Relaxed point defects in Ag3Al2V3O12 (Ia-3d)

Each is one defect in a periodic cell, named by the atoms that it adds and removes. Nearby atoms may have rearranged, and its site needn't be the most stable one. Unless it was free, the lattice is the bulk crystal's, which may come from another functional.

One O vacancy (Ag12Al8O47V12, charge +2), loosely relaxed in r2SCAN:
79
Lattice="6.1281 6.1281 -6.1281 6.1281 6.1281 6.1281 6.1281 -6.1281 -6.1281" pbc="T T T"
V 10.345 0.233 -9.236
Al 9.113 3.167 -8.912
O 13.578 2.593 -8.702
O 10.901 3.493 -8.737
O 11.704 -0.212 -8.263
O 9.399 1.352 -8.33
V 12.242 3.064 -7.7
O 9.692 -2.537 -7.468
O 8.529 3.669 -7.296
O 12.733 4.347 -6.669
O 7.872 -0.481 -6.609
O 11.762 1.794 -6.64
V 9.199 -1.496 -6.171
Al 6.104 0.023 -6.075
Ag 15.294 4.468 -6.113
V 9.158 4.699 -6.053
Al 12.254 6.08 -6.108
Ag 9.201 1.561 -5.876
O 10.545 -0.471 -5.788
O 6.578 1.915 -5.579
O 7.851 5.773 -5.616
O 14.084 6.454 -5.625
O 5.614 4.617 -5.418
O 8.788 -2.514 -4.827
O 14.72 2.537 -4.844
O 9.624 3.66 -4.766
Ag 6.44 -3.378 -4.609
Ag 12.178 3.013 -4.598
O 16.586 7.45 -4.588
V 6.103 3.194 -4.512
O 6.648 -0.444 -4.328
O 11.687 5.566 -4.343
O 4.747 2.658 -3.605
O 9.677 7.429 -3.589
O 15.62 4.938 -3.537
O 8.672 1.383 -3.433
O 7.386 3.622 -3.4
Ag 10.728 0.082 -3.335
Ag 7.511 6.225 -3.279
Al 15.227 3.091 -3.076
Ag 13.625 6.169 -3.069
V 7.673 0.022 -3.017
Ag 4.632 0.08 -3.04
Al 9.162 3.138 -2.956
V 10.686 6.136 -3.03
O 8.735 -1.269 -2.562
O 10.924 2.616 -2.577
O 13.488 3.591 -2.506
O 9.626 4.894 -2.455
O 6.644 0.534 -1.716
O 11.718 6.66 -1.721
Ag 6.011 2.959 -1.537
V 12.188 3.088 -1.501
Ag 12.243 9.114 -1.543
O 9.773 8.699 -1.309
O 8.924 2.52 -0.93
O 10.5 0.229 -0.842
O 7.934 6.631 -0.633
O 4.344 -0.486 -0.529
O 12.625 1.696 -0.518
O 11.702 4.345 -0.423
Al 6.173 6.153 -0.15
Ag 3.16 1.588 -0.033
V 9.18 7.665 -0.026
V 9.375 1.181 0.053
Ag 9.258 4.485 0.159
O 6.657 4.37 0.312
O 5.694 1.727 0.542
O 10.444 6.631 0.552
V 6.264 3.085 1.431
O 6.693 6.608 1.666
O 7.711 2.581 2.295
O 5.01 3.549 2.536
O 8.805 4.838 2.511
V 7.725 6.131 2.957
Al 3.148 3.097 3.061
O 8.658 7.44 3.589
O 6.683 5.474 4.178
Al 6.178 6.025 5.793

One O vacancy (Ag12Al8O47V12, charge +1, atomic moments summing to 0.9 μB), loosely relaxed in r2SCAN:
79
Lattice="6.1281 6.1281 -6.1281 6.1281 6.1281 6.1281 6.1281 -6.1281 -6.1281" pbc="T T T"
V 10.422 0.169 -9.247
Al 9.147 3.102 -8.944
O 13.569 2.568 -8.714
O 10.933 3.553 -8.699
O 9.431 1.381 -8.352
O 11.721 -0.282 -8.133
V 12.261 3.071 -7.682
O 9.694 -2.519 -7.478
O 8.566 3.689 -7.316
O 12.768 4.352 -6.651
O 7.863 -0.493 -6.607
O 11.766 1.803 -6.629
V 9.187 -1.506 -6.163
Al 6.099 0.011 -6.081
Ag 15.318 4.503 -6.117
Al 12.278 6.092 -6.098
Ag 9.197 1.558 -5.951
V 9.18 4.687 -6.048
O 10.521 -0.49 -5.716
O 6.589 1.886 -5.594
O 7.874 5.765 -5.591
O 14.069 6.485 -5.611
O 5.654 4.584 -5.431
O 14.728 2.53 -4.859
O 8.722 -2.549 -4.848
O 9.646 3.642 -4.767
Ag 6.242 -3.224 -4.588
Ag 12.214 3.041 -4.593
V 6.123 3.164 -4.52
O 6.639 -0.469 -4.334
O 11.731 5.571 -4.321
O 4.766 2.631 -3.608
O 15.648 4.896 -3.62
O 9.665 7.401 -3.588
O 8.687 1.355 -3.473
O 7.403 3.592 -3.41
Ag 10.741 0.054 -3.3
Ag 7.446 6.235 -3.274
Al 15.244 3.111 -3.099
V 7.672 0.013 -3.031
Ag 4.626 0.082 -3.023
V 10.695 6.122 -3.035
Ag 13.724 6.234 -3.012
Al 9.179 3.106 -2.94
O 8.71 -1.286 -2.566
O 10.95 2.584 -2.568
O 13.496 3.584 -2.511
O 9.645 4.874 -2.471
O 6.651 0.535 -1.73
O 11.724 6.644 -1.728
Ag 6.019 2.998 -1.537
V 12.212 3.068 -1.495
Ag 12.246 9.101 -1.549
O 9.76 8.7 -1.315
O 8.902 2.551 -1.004
O 10.53 0.252 -0.771
O 7.935 6.63 -0.633
O 4.372 -0.489 -0.506
O 12.676 1.698 -0.504
O 11.707 4.332 -0.421
Al 6.15 6.14 -0.172
Ag 3.15 1.585 -0.05
V 9.184 7.658 -0.035
V 9.355 1.241 0.052
Ag 9.227 4.489 0.132
O 6.64 4.365 0.337
O 5.671 1.729 0.527
O 10.45 6.622 0.546
V 6.198 3.091 1.447
O 10.248 1.588 1.53
O 6.71 6.592 1.665
O 7.583 2.62 2.384
O 4.925 3.559 2.53
O 8.829 4.807 2.475
V 7.751 6.105 2.939
Al 3.112 3.073 3.043
O 8.667 7.435 3.563
O 6.703 5.471 4.174
Al 6.207 6.024 5.804

One Al vacancy (Ag12Al7O48V12, charge -3), loosely relaxed in r2SCAN:
79
Lattice="6.1281 6.1281 -6.1281 6.1281 6.1281 6.1281 6.1281 -6.1281 -6.1281" pbc="T T T"
O 11.581 0.618 -10.276
V 10.646 -0.013 -9.076
O 13.562 2.54 -8.724
O 10.99 3.56 -8.677
O 9.576 1.292 -8.566
V 12.287 3.055 -7.67
O 8.663 3.569 -7.471
O 9.689 -2.551 -7.397
O 11.743 1.755 -6.669
O 7.886 -0.538 -6.642
O 12.815 4.338 -6.634
V 9.186 -1.541 -6.1
Al 6.13 0 -6.129
Ag 9.147 1.535 -6.124
V 9.309 4.518 -6.141
Ag 15.59 4.693 -6.119
O 10.469 -0.506 -5.572
O 6.697 1.704 -5.628
O 13.964 6.629 -5.561
O 5.507 4.147 -5.452
O 8.11 5.454 -5.508
O 8.669 -2.594 -4.824
O 9.82 3.448 -4.837
Ag 6.124 -3.344 -4.696
Ag 12.261 3.017 -4.595
V 6.141 2.949 -4.516
O 12.759 0.569 -4.426
O 11.721 5.614 -4.373
O 6.635 -0.556 -4.338
O 8.679 1.27 -3.56
O 7.472 3.598 -3.569
O 15.824 4.786 -3.595
O 9.665 7.433 -3.59
O 4.838 2.437 -3.446
Ag 7.564 6.119 -3.334
Al 3.068 -3.063 -3.065
V 7.67 -0.027 -3.055
Al 3.065 3.064 -3.064
Al 9.194 3.065 -3.064
Ag 13.79 6.135 -3.111
V 10.718 6.159 -3.074
Ag 4.6 -0.005 -3.017
Ag 10.824 0.011 -2.792
O 13.549 3.691 -2.682
O 10.915 2.533 -2.561
O 9.71 4.861 -2.57
O 8.724 -1.302 -2.54
O 2.563 1.342 -2.531
O 6.669 0.516 -1.754
O 11.754 6.685 -1.791
O 5.63 5.56 -1.704
V 12.246 3.179 -1.612
Ag 6.126 3.112 -1.534
Ag 12.268 9.464 -1.433
O 8.568 2.683 -1.292
O 9.719 8.724 -1.304
O 12.878 1.98 -0.679
O 4.426 -0.499 -0.566
O 10.278 0.676 -0.621
O 7.921 6.635 -0.558
O 11.691 4.425 -0.501
Al 6.131 0.001 0
Ag 2.792 1.436 -0.007
V 9.08 1.613 0.011
Ag 9.243 4.594 -0.004
Al 6.131 6.129 -0.001
V 9.203 7.67 -0.029
O 5.576 1.792 0.506
O 6.646 4.375 0.54
O 10.503 6.668 0.512
O 9.728 2.562 1.342
O 8.699 8.679 1.268
V 6.102 3.075 1.541
O 8.814 4.838 2.437
O 7.401 2.571 2.549
O 4.827 3.591 2.594
V 7.742 6.141 2.947
Al 3.067 3.065 3.064
O 6.806 5.507 4.145

One V vacancy (Ag12Al8O48V11, charge -5), loosely relaxed in r2SCAN:
79
Lattice="6.1281 6.1281 -6.1281 6.1281 6.1281 6.1281 6.1281 -6.1281 -6.1281" pbc="T T T"
O 11.747 0.491 -10.491
O 9.708 -1.296 -9.685
Al 9.18 -3.021 -9.156
V 10.729 -0.001 -9.193
O 13.463 2.548 -8.865
O 9.709 1.296 -8.7
O 11.748 -0.492 -7.895
V 12.194 3.026 -7.84
O 9.72 -2.524 -7.387
O 8.722 3.555 -7.435
O 12.845 4.315 -6.991
O 11.73 1.807 -6.664
O 7.99 -0.322 -6.637
O 10.497 5.549 -6.637
V 9.256 -1.352 -6.165
Al 12.272 0.037 -6.169
Al 6.202 0.167 -6.117
Ag 9.181 1.643 -6.118
Ag 15.307 4.485 -6.136
V 9.202 4.552 -6.073
Al 12.332 5.96 -6.139
Al 6.144 6.09 -6.089
O 7.883 5.564 -5.681
O 5.601 4.322 -5.594
O 14.121 6.453 -5.621
O 10.561 -0.353 -5.543
O 6.716 1.814 -5.27
O 8.603 -2.209 -4.88
Ag 6.136 -3.061 -4.703
O 9.596 3.592 -4.679
O 12.176 4.999 -4.706
Ag 12.233 2.862 -4.601
V 6.065 3.103 -4.419
O 6.615 -0.513 -4.345
O 12.766 0.579 -4.346
O 9.282 7.765 -4.197
O 8.706 1.283 -3.575
O 4.762 2.481 -3.416
O 7.334 3.579 -3.395
Al 9.119 -3.057 -3.234
Ag 4.593 0 -3.064
V 7.661 0.001 -3.064
Ag 10.732 0 -3.064
Ag 9.293 6.128 -3.064
Ag 12.161 6.125 -3.064
Al 15.308 9.149 -3.1
Al 9.118 3.058 -2.894
O 4.762 -2.48 -2.713
O 8.707 -1.281 -2.555
O 2.558 1.281 -2.486
O 10.953 2.558 -2.482
O 13.57 3.513 -2.501
O 9.277 4.493 -1.932
O 6.614 0.515 -1.782
V 12.251 3.118 -1.489
Ag 12.238 9.39 -1.528
Ag 6.137 3.061 -1.425
O 12.16 7.252 -1.424
O 9.593 8.665 -1.447
O 8.603 2.21 -1.25
O 10.562 0.354 -0.587
O 12.733 1.755 -0.496
O 11.858 4.509 -0.527
O 7.883 6.692 -0.446
Ag 3.095 1.538 -0.206
V 9.202 7.704 -0.054
V 9.258 1.354 0.035
Ag 9.22 4.589 0.205
O 5.732 1.617 0.53
O 6.603 4.372 0.495
O 10.495 6.706 0.514
O 9.721 2.525 1.259
O 8.72 8.7 1.309
V 6.123 3.01 1.49
O 7.442 2.615 2.504
O 4.826 3.572 2.483
O 8.686 4.847 2.486
V 7.662 6.128 3.064
O 6.639 5.547 4.346

One V vacancy (Ag12Al8O48V11, charge -4, atomic moments summing to 0.9 μB), loosely relaxed in r2SCAN:
79
Lattice="6.1281 6.1281 -6.1281 6.1281 6.1281 6.1281 6.1281 -6.1281 -6.1281" pbc="T T T"
O 11.75 0.498 -10.487
O 9.703 -1.293 -9.691
Al 9.178 -3.016 -9.166
V 10.728 -0.001 -9.193
O 13.466 2.555 -8.855
O 9.704 1.292 -8.694
O 11.75 -0.499 -7.898
V 12.2 3.027 -7.824
O 9.719 -2.528 -7.392
O 8.707 3.553 -7.427
O 12.844 4.319 -6.965
O 11.731 1.801 -6.661
O 7.987 -0.334 -6.635
O 10.489 5.554 -6.638
V 9.251 -1.368 -6.164
Al 12.273 0.027 -6.174
Al 12.33 5.975 -6.154
Al 6.2 0.153 -6.102
Ag 9.192 1.635 -6.119
Ag 15.319 4.492 -6.136
V 9.196 4.556 -6.078
Al 6.145 6.1 -6.083
O 7.888 5.574 -5.659
O 5.602 4.327 -5.596
O 14.117 6.463 -5.624
O 10.559 -0.376 -5.549
O 6.715 1.81 -5.295
O 8.605 -2.233 -4.876
Ag 6.128 -3.06 -4.698
O 9.602 3.606 -4.68
O 12.145 5.035 -4.689
Ag 12.228 2.875 -4.609
O 12.773 0.569 -4.353
V 6.07 3.101 -4.434
O 6.613 -0.52 -4.342
O 9.31 7.75 -4.16
O 8.708 1.279 -3.582
O 4.764 2.487 -3.439
O 7.337 3.573 -3.403
Al 9.122 -3.04 -3.22
Ag 4.586 0 -3.065
V 7.66 0 -3.064
Ag 10.739 0 -3.064
Ag 9.378 6.129 -3.064
Ag 12.081 6.126 -3.064
Al 15.307 9.144 -3.091
Al 9.121 3.041 -2.909
O 4.764 -2.486 -2.69
O 8.709 -1.277 -2.547
O 2.552 1.289 -2.495
O 10.96 2.555 -2.487
O 13.564 3.535 -2.512
O 9.308 4.507 -1.969
O 6.612 0.521 -1.786
V 12.257 3.113 -1.493
Ag 12.233 9.377 -1.519
Ag 6.128 3.06 -1.431
O 12.135 7.217 -1.44
O 9.6 8.651 -1.447
O 8.604 2.234 -1.253
O 10.559 0.376 -0.581
O 12.747 1.764 -0.492
O 11.851 4.509 -0.541
O 7.887 6.681 -0.469
Ag 3.095 1.548 -0.191
V 9.252 1.369 0.035
V 9.195 7.7 -0.049
Ag 9.221 4.58 0.19
O 5.724 1.618 0.544
O 6.618 4.363 0.492
O 10.488 6.702 0.513
O 9.72 2.529 1.264
O 8.706 8.703 1.3
V 6.129 3.014 1.494
O 7.437 2.593 2.513
O 4.832 3.574 2.488
O 8.68 4.839 2.495
V 7.663 6.128 3.064
O 6.645 5.558 4.353

One interstitial O atom (Ag12Al8O49V12, charge -2), loosely relaxed in r2SCAN:
81
Lattice="6.1281 6.1281 -6.1281 6.1281 6.1281 6.1281 6.1281 -6.1281 -6.1281" pbc="T T T"
O 11.593 -0.002 -10.686
O 9.617 -1.275 -9.544
Al 9.222 -3.02 -9.154
Al 9.222 3.027 -9.201
V 10.823 0.145 -9.142
O 11.901 1.586 -8.992
O 9.469 1.275 -8.625
O 13.774 2.881 -8.43
V 12.199 2.982 -7.722
O 8.596 3.604 -7.447
O 7.892 -0.574 -6.604
O 12.61 4.399 -6.623
O 11.734 1.791 -6.477
Al 12.28 0.028 -6.168
Ag 9.217 1.524 -6.21
V 9.173 4.611 -6.166
V 9.219 -1.548 -6.09
Al 6.134 -0.072 -6.068
Ag 15.128 4.617 -5.894
O 7.843 5.589 -5.659
O 10.502 -0.511 -5.558
O 6.675 1.662 -5.543
O 9.711 3.596 -4.865
O 8.717 -2.52 -4.738
V 6.123 3.041 -4.652
Ag 6.31 -3.136 -4.557
Ag 12.351 3.185 -4.603
O 11.707 5.679 -4.354
O 6.671 -0.608 -4.31
O 8.649 1.35 -3.619
O 4.838 2.569 -3.59
O 7.408 3.635 -3.644
O 9.71 7.488 -3.505
Ag 7.621 6.326 -3.272
Ag 10.773 0.144 -3.189
Ag 13.772 6.035 -3.17
Ag 4.6 -0.02 -3.059
Al 9.157 3.107 -3.106
Al 9.308 -2.938 -2.955
V 7.683 0.03 -3.046
V 10.708 6.152 -3.029
O 2.596 1.289 -2.554
O 10.928 2.564 -2.583
O 9.658 4.862 -2.557
O 4.739 -2.38 -2.487
O 8.837 -1.123 -2.483
O 13.523 3.509 -2.501
O 6.612 0.579 -1.795
O 5.589 5.49 -1.699
O 11.756 6.585 -1.716
Ag 6.138 3.119 -1.574
Ag 12.408 8.956 -1.604
V 12.209 3.019 -1.506
O 8.66 2.602 -1.314
O 3.581 3.48 -1.208
O 9.887 8.702 -1.226
O 10.424 0.464 -0.655
O 7.938 6.669 -0.593
O 4.271 -0.389 -0.521
O 12.697 1.695 -0.497
O 11.705 4.304 -0.445
Al 12.176 12.11 -0.124
Al 6.07 0.016 -0.044
V 9.196 1.523 -0.048
Ag 9.175 4.583 0
V 9.234 7.668 -0.006
Ag 2.928 1.55 0.112
O 11.753 10.266 0.238
O 7.858 0.55 0.461
O 5.574 1.805 0.475
O 6.69 4.384 0.489
O 10.486 6.592 0.566
O 9.776 2.478 1.278
O 8.693 8.674 1.301
V 6.131 3.093 1.492
O 6.715 6.656 1.729
O 7.436 2.553 2.469
O 8.692 4.805 2.477
O 4.893 3.65 2.577
V 7.709 6.12 3.027
O 6.633 5.59 4.275

One interstitial O atom (Ag12Al8O49V12, charge -1, atomic moments summing to 0.9 μB), loosely relaxed in r2SCAN:
81
Lattice="6.1281 6.1281 -6.1281 6.1281 6.1281 6.1281 6.1281 -6.1281 -6.1281" pbc="T T T"
O 11.718 -0.241 -10.603
Al 9.207 3.034 -9.178
V 10.871 0.117 -9.145
O 11.715 1.614 -9.105
O 9.409 1.231 -8.577
O 13.71 2.769 -8.531
V 12.198 3.025 -7.713
O 9.688 -2.562 -7.403
O 8.609 3.6 -7.43
O 6.593 -4.425 -6.579
O 7.877 -0.55 -6.568
O 12.671 4.374 -6.645
O 11.738 1.78 -6.549
V 9.209 -1.536 -6.094
Ag 9.202 1.54 -6.142
V 9.203 4.597 -6.144
Al 6.115 -0.046 -6.046
Ag 15.233 4.598 -6.03
O 7.893 5.598 -5.652
O 10.498 -0.502 -5.573
O 6.643 1.682 -5.477
O 14.765 2.572 -4.859
O 8.709 -2.551 -4.773
O 9.741 3.578 -4.837
V 6.134 3.112 -4.663
Ag 6.267 -3.058 -4.576
Ag 12.269 3.097 -4.6
O 6.643 -0.602 -4.294
O 11.821 5.632 -4.311
O 8.669 1.327 -3.595
O 4.792 2.742 -3.633
O 7.432 3.634 -3.627
O 15.572 4.959 -3.531
O 9.745 7.443 -3.538
Ag 7.634 6.378 -3.242
Ag 10.764 0.091 -3.148
Al 9.166 3.093 -3.076
Al 15.285 3.163 -3.076
Al 9.277 -2.976 -2.997
Ag 4.584 0.041 -3.026
V 7.674 0.022 -3.039
V 10.753 6.132 -3.034
Ag 13.836 6.129 -3.007
O 2.608 1.322 -2.585
O 4.732 -2.351 -2.459
O 8.789 -1.18 -2.485
O 10.932 2.531 -2.532
O 13.487 3.539 -2.504
O 9.709 4.854 -2.547
O 6.615 0.57 -1.778
O 5.6 5.488 -1.712
O 11.825 6.607 -1.733
Ag 6.116 3.053 -1.583
Ag 12.387 8.993 -1.639
V 12.209 3.018 -1.473
O 8.672 2.588 -1.286
O 9.837 8.674 -1.271
O 10.466 0.459 -0.561
O 7.929 6.65 -0.601
O 4.324 -0.418 -0.469
O 11.688 4.326 -0.446
Al 12.23 12.106 -0.113
Al 6.112 0 -0.013
V 9.202 1.512 -0.014
Ag 3.002 1.567 0.011
Ag 9.168 4.574 0.01
Al 6.152 6.144 -0.032
V 9.205 7.673 -0.014
O 11.801 10.258 0.125
O 7.873 0.53 0.48
O 5.581 1.787 0.489
O 6.678 4.37 0.478
O 10.47 6.615 0.556
O 9.76 2.455 1.325
V 6.125 3.088 1.493
O 6.701 6.665 1.715
O 7.425 2.544 2.49
O 4.865 3.646 2.549
O 8.687 4.808 2.477
V 7.719 6.143 3.006
O 6.661 5.636 4.266

One interstitial Ag atom (Ag13Al8O48V12, charge +2, atomic moments summing to 1 μB), loosely relaxed in r2SCAN:
81
Lattice="6.1281 6.1281 -6.1281 6.1281 6.1281 6.1281 6.1281 -6.1281 -6.1281" pbc="T T T"
O 11.707 0.472 -10.528
V 10.686 0.005 -9.219
O 9.679 1.295 -8.674
O 13.594 2.594 -8.651
O 10.954 3.576 -8.652
O 11.724 -0.494 -7.901
V 12.27 3.067 -7.636
O 9.69 -2.527 -7.428
O 8.641 3.541 -7.434
O 7.893 -0.491 -6.655
O 11.722 1.778 -6.622
O 12.803 4.363 -6.615
O 10.484 5.598 -6.626
Ag 9.183 1.538 -6.156
V 9.183 -1.499 -6.109
Al 12.221 0.026 -6.101
V 9.173 4.554 -6.134
Ag 15.291 4.597 -6.093
Al 12.286 6.106 -6.113
O 7.851 5.566 -5.669
O 10.477 -0.472 -5.585
O 6.644 1.767 -5.607
O 14.025 6.643 -5.599
O 8.713 -2.523 -4.801
O 14.784 2.549 -4.837
O 9.726 3.545 -4.845
Ag 5.762 -2.698 -4.599
V 6.102 3.057 -4.604
Ag 12.25 3.073 -4.6
Ag 7.705 7.593 -4.58
O 6.653 -0.515 -4.365
O 12.765 0.538 -4.361
O 11.774 5.595 -4.356
O 8.679 1.293 -3.607
O 4.819 2.546 -3.551
O 7.437 3.581 -3.599
O 15.791 4.837 -3.616
O 9.751 7.465 -3.531
Ag 4.6 0.023 -3.117
V 7.661 0.011 -3.05
Ag 10.719 0.023 -3.103
Al 9.218 3.028 -3.09
Al 15.294 3.092 -3.093
V 10.765 6.147 -3.068
Al 15.301 9.181 -3.056
Al 9.267 -2.979 -2.99
Ag 13.781 6.132 -3.047
O 10.96 2.515 -2.585
O 13.542 3.594 -2.575
O 9.715 4.835 -2.577
O 8.726 -1.242 -2.496
Ag 7.66 5.609 -2.541
O 6.613 0.528 -1.766
O 11.776 6.677 -1.767
V 12.253 3.047 -1.56
Ag 6.159 3.021 -1.535
Ag 12.293 9.152 -1.537
O 8.665 2.578 -1.31
O 9.766 8.721 -1.252
O 10.436 0.469 -0.578
Ag 3.536 1.531 -0.486
O 12.729 1.725 -0.545
O 11.739 4.364 -0.548
O 7.879 6.658 -0.521
Al 12.17 -0.077 -0.084
V 9.181 1.53 -0.024
Al 12.265 6.144 -0.017
V 9.208 7.67 0.003
Ag 9.166 4.588 0.054
O 5.61 1.757 0.528
O 6.642 4.373 0.478
O 10.484 6.617 0.519
O 11.675 10.445 0.477
O 9.706 2.539 1.293
V 6.132 3.088 1.53
O 7.423 2.547 2.535
O 8.7 4.835 2.537
O 4.872 3.644 2.578
V 7.648 6.112 3.054
O 8.659 7.436 3.578
O 6.592 5.552 4.307

One interstitial Al atom (Ag12Al9O48V12, charge +3), loosely relaxed in r2SCAN:
81
Lattice="6.1281 6.1281 -6.1281 6.1281 6.1281 6.1281 6.1281 -6.1281 -6.1281" pbc="T T T"
O 12.052 0.636 -10.396
V 10.774 0.079 -9.208
Al 9.105 3.072 -9.097
O 13.457 2.427 -8.993
O 9.706 1.302 -8.63
O 10.915 3.563 -8.6
O 11.656 -0.499 -7.855
V 12.268 2.984 -7.715
O 9.688 -2.469 -7.472
O 8.601 3.643 -7.333
O 7.887 -0.519 -6.694
O 12.844 4.265 -6.712
O 11.689 1.761 -6.649
O 10.53 5.529 -6.627
O 6.763 -4.265 -6.334
Ag 15.414 4.594 -6.225
V 9.112 -1.585 -6.117
Ag 9.192 1.53 -6.134
V 9.177 4.645 -6.051
Al 12.341 6.027 -6.137
Al 12.156 -0.009 -6.046
O 6.657 1.8 -5.699
O 5.698 4.415 -5.593
O 14.058 6.559 -5.6
O 10.394 -0.582 -5.542
O 7.99 5.926 -5.494
O 8.556 -2.864 -4.93
O 14.785 2.629 -4.871
O 9.757 3.576 -4.828
Ag 5.5 -2.443 -4.602
V 6.158 3.06 -4.617
Ag 12.249 3.065 -4.6
O 6.672 -0.456 -4.44
O 11.74 5.558 -4.369
O 12.688 0.53 -4.33
O 15.899 4.925 -3.658
O 9.396 7.329 -3.702
O 8.758 1.257 -3.599
O 4.847 2.58 -3.581
O 7.501 3.513 -3.618
O 13.515 8.661 -3.499
Al 15.325 3.163 -3.154
V 7.675 -0.001 -3.1
Ag 4.596 0.062 -3.139
Al 9.29 2.975 -3.06
V 10.673 6.14 -3.147
Ag 13.785 6.127 -3.061
Ag 10.725 -0.096 -2.974
O 8.653 -1.352 -2.636
O 13.557 3.63 -2.552
O 9.786 4.787 -2.571
O 11.053 2.472 -2.488
Ag 7.655 5.485 -2.431
O 11.675 6.715 -1.864
O 6.639 0.481 -1.788
Ag 6.195 2.992 -1.535
V 12.334 3.051 -1.485
Ag 12.161 9.285 -1.534
O 9.623 8.653 -1.354
O 8.708 2.548 -1.283
Ag 3.703 1.528 -0.647
O 11.754 4.404 -0.602
O 7.816 6.675 -0.459
O 10.542 0.537 -0.432
Al 12.245 6.211 -0.101
Al 0.014 0.015 0.012
V 9.189 1.513 0.03
V 9.156 7.676 -0.003
Ag 9.125 4.594 0.064
O 5.672 1.688 0.548
O 6.61 4.34 0.509
O 10.467 6.64 0.48
O 9.641 2.516 1.37
Al 1.533 1.528 1.529
V 6.127 3.03 1.547
O 4.777 3.497 2.523
O 8.677 4.849 2.579
Al 3.05 3.049 3.047
V 7.641 6.161 3.06
O 8.641 7.502 3.513
O 6.666 5.698 4.413

One interstitial Al atom (Ag12Al9O48V12, charge +4, atomic moments summing to 1 μB), loosely relaxed in r2SCAN:
81
Lattice="6.1281 6.1281 -6.1281 6.1281 6.1281 6.1281 6.1281 -6.1281 -6.1281" pbc="T T T"
O 12.054 0.628 -10.398
V 10.779 0.076 -9.212
Al 9.107 3.07 -9.094
O 13.457 2.436 -8.995
O 9.717 1.299 -8.63
O 10.92 3.57 -8.617
O 11.682 -0.506 -7.861
V 12.271 2.987 -7.718
O 9.694 -2.491 -7.466
O 8.604 3.64 -7.332
O 7.889 -0.528 -6.697
O 11.692 1.763 -6.657
O 12.843 4.263 -6.705
O 10.525 5.553 -6.636
O 6.751 -4.268 -6.333
Ag 15.401 4.592 -6.206
V 9.113 -1.588 -6.116
Ag 9.191 1.533 -6.144
V 9.175 4.651 -6.054
Al 12.341 6.025 -6.134
Al 12.151 -0.007 -6.046
O 6.662 1.795 -5.688
O 5.697 4.405 -5.6
O 14.057 6.562 -5.588
O 10.39 -0.576 -5.546
O 7.988 5.927 -5.503
O 8.561 -2.864 -4.931
O 14.775 2.625 -4.868
O 9.758 3.588 -4.833
Ag 5.463 -2.401 -4.598
V 6.161 3.062 -4.617
Ag 12.244 3.072 -4.6
O 6.67 -0.473 -4.442
O 11.729 5.557 -4.365
O 12.691 0.542 -4.331
O 15.895 4.927 -3.653
O 9.392 7.328 -3.696
O 8.756 1.26 -3.61
O 4.846 2.585 -3.588
O 7.504 3.528 -3.608
O 13.522 8.656 -3.51
Ag 4.598 0.085 -3.157
Al 15.323 3.166 -3.153
V 7.68 -0.003 -3.102
Al 9.294 2.975 -3.063
V 10.666 6.142 -3.144
Ag 13.784 6.129 -3.054
Ag 10.724 -0.084 -2.993
O 8.671 -1.342 -2.637
O 9.763 4.792 -2.562
O 11.055 2.474 -2.494
O 13.554 3.628 -2.541
Ag 7.659 5.454 -2.395
O 11.677 6.713 -1.867
O 6.65 0.475 -1.788
Ag 6.212 2.977 -1.535
V 12.331 3.047 -1.48
Ag 12.181 9.263 -1.534
O 8.715 2.539 -1.282
O 9.621 8.665 -1.346
Ag 3.735 1.53 -0.677
O 11.746 4.398 -0.58
O 7.814 6.665 -0.474
O 10.53 0.518 -0.434
Al 12.247 6.21 -0.105
Al 0.009 0.008 0.009
V 9.192 1.509 0.032
V 9.155 7.678 -0.005
Ag 9.103 4.591 0.087
O 5.66 1.685 0.54
O 6.604 4.342 0.516
O 10.466 6.647 0.474
O 9.663 2.52 1.372
Al 1.531 1.532 1.528
V 6.126 3.029 1.547
O 4.783 3.494 2.53
O 8.672 4.852 2.584
Al 3.052 3.051 3.046
V 7.638 6.162 3.062
O 8.649 7.503 3.531
O 6.649 5.695 4.401

One interstitial Al atom (Ag12Al9O48V12, charge +2, atomic moments summing to 0.9 μB), loosely relaxed in r2SCAN:
81
Lattice="6.1281 6.1281 -6.1281 6.1281 6.1281 6.1281 6.1281 -6.1281 -6.1281" pbc="T T T"
O 12.052 0.647 -10.406
V 10.773 0.077 -9.212
Al 9.112 3.068 -9.092
O 13.464 2.416 -8.986
O 9.695 1.305 -8.636
O 10.915 3.564 -8.612
O 11.675 -0.503 -7.853
V 12.272 2.986 -7.714
O 9.692 -2.487 -7.474
O 8.603 3.638 -7.346
O 7.883 -0.507 -6.691
O 12.846 4.275 -6.712
O 11.697 1.761 -6.638
O 10.534 5.546 -6.634
O 6.771 -4.273 -6.342
Ag 15.409 4.593 -6.216
V 9.112 -1.584 -6.116
Al 12.151 -0.006 -6.055
Ag 9.199 1.532 -6.142
V 9.176 4.643 -6.052
Al 12.332 6.025 -6.136
O 6.652 1.801 -5.698
O 5.691 4.415 -5.593
O 14.059 6.559 -5.607
O 10.404 -0.577 -5.544
O 7.981 5.924 -5.487
O 8.544 -2.864 -4.922
O 14.789 2.63 -4.868
O 9.754 3.562 -4.823
Ag 5.519 -2.458 -4.599
V 6.152 3.059 -4.617
Ag 12.24 3.076 -4.6
Al 7.665 7.654 -4.599
O 6.673 -0.447 -4.433
O 11.755 5.564 -4.374
O 12.686 0.526 -4.331
O 15.894 4.913 -3.654
O 9.399 7.334 -3.709
O 8.758 1.257 -3.592
O 4.843 2.569 -3.583
O 7.492 3.504 -3.617
O 13.516 8.666 -3.501
V 7.677 0 -3.094
Ag 4.594 0.054 -3.125
Al 9.292 2.984 -3.063
Al 15.323 3.166 -3.144
V 10.676 6.14 -3.145
Ag 13.787 6.121 -3.057
Ag 10.724 -0.094 -2.983
O 8.653 -1.355 -2.633
O 13.555 3.621 -2.559
O 9.772 4.783 -2.564
O 11.043 2.471 -2.485
Ag 7.659 5.516 -2.457
O 11.68 6.714 -1.852
O 6.642 0.49 -1.786
Ag 6.183 3.006 -1.536
V 12.331 3.047 -1.484
Ag 12.167 9.279 -1.535
O 9.626 8.654 -1.354
O 8.701 2.547 -1.285
Ag 3.675 1.528 -0.619
O 11.752 4.403 -0.588
O 10.544 0.535 -0.438
O 7.824 6.679 -0.447
Al 12.25 6.206 -0.105
Al 0.017 0.014 0.015
V 9.189 1.512 0.024
V 9.163 7.679 0.001
Ag 9.131 4.595 0.054
O 5.685 1.697 0.547
O 6.619 4.345 0.511
O 10.471 6.64 0.488
O 9.636 2.515 1.362
V 6.13 3.037 1.547
O 4.774 3.499 2.523
O 8.677 4.846 2.57
Al 3.046 3.043 3.043
V 7.638 6.154 3.056
O 8.636 7.494 3.503
O 6.663 5.692 4.413
